Relaxed structures: bilayer V2CS2

The layers stand free in vacuum.

One layer alone (1 C, 2 S and 2 V atoms), relaxed in r2SCAN+rVV10:
5
Lattice="3.0507 0 0 -1.5253 2.642 0 0 0 29.16" pbc="T T F"
S 0 1.761 16.145
V 1.525 0.881 17.707
C 0 0 18.794
V 0 1.761 19.881
S 1.525 0.881 21.443
